Relaxed structures: V2AgO6

In V2AgO6, every V atom was replaced by Nb or Ta. Each began in the structure of V2AgO6, and the atoms and the lattice relaxed within its symmetry.

Ta2AgO6 (P-1), held on the lattice of V2AgO6, relaxed in PBEsol (VASP):
{"group": "P-1", "cell": {"a": 3.613, "b": 5.112, "c": 6.908, "alpha": 78.24, "beta": 87.12, "gamma": 72.86}, "sites": [["Ag", "1a", 0, 0, 0], ["O", "2i", 0.0237, 0.9651, 0.7122], ["O", "2i", 0.2861, 0.3443, 0.9009], ["O", "2i", 0.3021, 0.3967, 0.4303], ["Ta", "2i", 0.1871, 0.6035, 0.6738]]}
